Relaxed structures from a DFT study of HfCl2 adsorbed on Hf/N-terminated HfN(100)

They can include metastable forms and reference structures, such as a clean host or a free molecule. Learned potentials proposed many of the starting structures, and made any amorphous part.

A slab (Cl2Hf41N40), relaxed in rev-vdW-DF2 with the first 40 atoms held:
83
Lattice="10.1277 0 0 0 10.1277 0 0 0 27.5" pbc="T T F"
N 0.01 0 6
Hf 5.074 0 6
N 3.048 1.013 6
Hf 8.112 1.013 6
Hf 1.023 2.026 6
N 6.087 2.026 6
Hf 4.061 3.038 6
N 9.125 3.038 6
N 2.035 4.051 6
Hf 7.099 4.051 6
Hf 0.01 5.064 6
N 5.074 5.064 6
Hf 3.048 6.077 6
N 8.112 6.077 6
N 1.023 7.089 6
Hf 6.087 7.089 6
N 4.061 8.102 6
Hf 9.125 8.102 6
Hf 2.035 9.115 6
N 7.099 9.115 6
Hf 0.01 0 8.265
N 5.074 0 8.265
Hf 3.048 1.013 8.265
N 8.112 1.013 8.265
N 1.023 2.026 8.265
Hf 6.087 2.026 8.265
N 4.061 3.038 8.265
Hf 9.125 3.038 8.265
Hf 2.035 4.051 8.265
N 7.099 4.051 8.265
N 0.01 5.064 8.265
Hf 5.074 5.064 8.265
N 3.048 6.077 8.265
Hf 8.112 6.077 8.265
Hf 1.023 7.089 8.265
N 6.087 7.089 8.265
Hf 4.061 8.102 8.265
N 9.125 8.102 8.265
N 2.035 9.115 8.265
Hf 7.099 9.115 8.265
Hf 5.058 0.006 10.523
Hf 8.139 1.018 10.52
Hf 4.035 3.033 10.52
Hf 7.116 4.045 10.523
Hf 0.017 5.041 10.522
Hf 3.041 6.067 10.518
Hf 6.087 7.09 10.521
Hf 9.133 8.113 10.518
Hf 2.029 9.138 10.523
N 0.014 0.001 10.571
N 3.047 1.016 10.554
Hf 1.023 2.026 10.643
N 6.087 2.026 10.557
N 9.127 3.036 10.554
N 2.032 4.051 10.572
N 5.075 5.057 10.559
N 8.118 6.079 10.556
N 1.023 7.09 10.565
N 4.056 8.101 10.556
N 7.099 9.122 10.559
Hf 6.087 2.026 12.694
Hf 5.087 5.072 12.702
Hf 8.109 6.085 12.7
Hf 1.023 7.09 12.706
Hf 4.065 8.095 12.7
Hf 7.087 9.107 12.702
Hf 3.095 0.989 12.801
N 8.082 0.998 12.79
N 1.023 2.026 12.822
N 4.092 3.053 12.79
Hf 9.079 3.063 12.801
Hf 2.059 4.097 12.816
N 7.072 4.065 12.814
N 0.002 5.096 12.795
N 6.087 7.09 12.846
N 2.045 9.083 12.795
N 5.102 10.114 12.814
Hf 10.115 10.082 12.817
N 3.054 6.087 12.855
N 9.12 8.092 12.855
Hf 1.023 2.026 14.901
Cl 3.157 0.97 15.476
Cl 9.017 3.081 15.476

A slab (Cl2Hf41N40), relaxed in rev-vdW-DF2 with the first 40 atoms held:
83
Lattice="10.1277 0 0 0 10.1277 0 0 0 27.5" pbc="T T F"
N 0.01 0 6
Hf 5.074 0 6
N 3.048 1.013 6
Hf 8.112 1.013 6
Hf 1.023 2.026 6
N 6.087 2.026 6
Hf 4.061 3.038 6
N 9.125 3.038 6
N 2.035 4.051 6
Hf 7.099 4.051 6
Hf 0.01 5.064 6
N 5.074 5.064 6
Hf 3.048 6.077 6
N 8.112 6.077 6
N 1.023 7.089 6
Hf 6.087 7.089 6
N 4.061 8.102 6
Hf 9.125 8.102 6
Hf 2.035 9.115 6
N 7.099 9.115 6
Hf 0.01 0 8.265
N 5.074 0 8.265
Hf 3.048 1.013 8.265
N 8.112 1.013 8.265
N 1.023 2.026 8.265
Hf 6.087 2.026 8.265
N 4.061 3.038 8.265
Hf 9.125 3.038 8.265
Hf 2.035 4.051 8.265
N 7.099 4.051 8.265
N 0.01 5.064 8.265
Hf 5.074 5.064 8.265
N 3.048 6.077 8.265
Hf 8.112 6.077 8.265
Hf 1.023 7.089 8.265
N 6.087 7.089 8.265
Hf 4.061 8.102 8.265
N 9.125 8.102 8.265
N 2.035 9.115 8.265
Hf 7.099 9.115 8.265
Hf 5.097 0.007 10.522
Hf 1 2.019 10.523
Hf 4.071 3.031 10.518
Hf 7.105 4.025 10.52
Hf 0.004 5.048 10.523
Hf 3.048 6.077 10.52
Hf 6.093 7.106 10.523
Hf 9.12 8.128 10.52
Hf 2.025 9.123 10.518
N 0.009 0.004 10.571
N 3.048 1.013 10.565
Hf 8.112 1.013 10.643
N 6.087 2.022 10.571
N 9.122 3.037 10.553
N 2.037 4.046 10.556
N 5.08 5.065 10.559
N 8.112 6.077 10.557
N 1.016 7.089 10.559
N 4.059 8.107 10.556
N 7.102 9.116 10.553
Hf 3.048 1.013 12.706
Hf 2.043 4.055 12.699
Hf 5.066 5.077 12.702
Hf 8.112 6.077 12.694
Hf 1.03 7.077 12.702
Hf 4.053 8.099 12.7
N 8.112 1.014 12.822
N 1.054 2.034 12.795
Hf 6.04 2.05 12.816
Hf 9.15 3.085 12.8
N 7.085 4.082 12.79
N 0.024 5.092 12.814
N 3.048 6.077 12.846
N 6.073 7.061 12.814
N 9.14 8.072 12.791
Hf 7.074 9.069 12.801
Hf 0.056 10.104 12.816
N 5.042 10.12 12.795
N 4.051 3.044 12.855
N 2.046 9.11 12.855
Hf 8.112 1.013 14.9
Cl 9.173 3.144 15.475
Cl 7.053 9.01 15.477
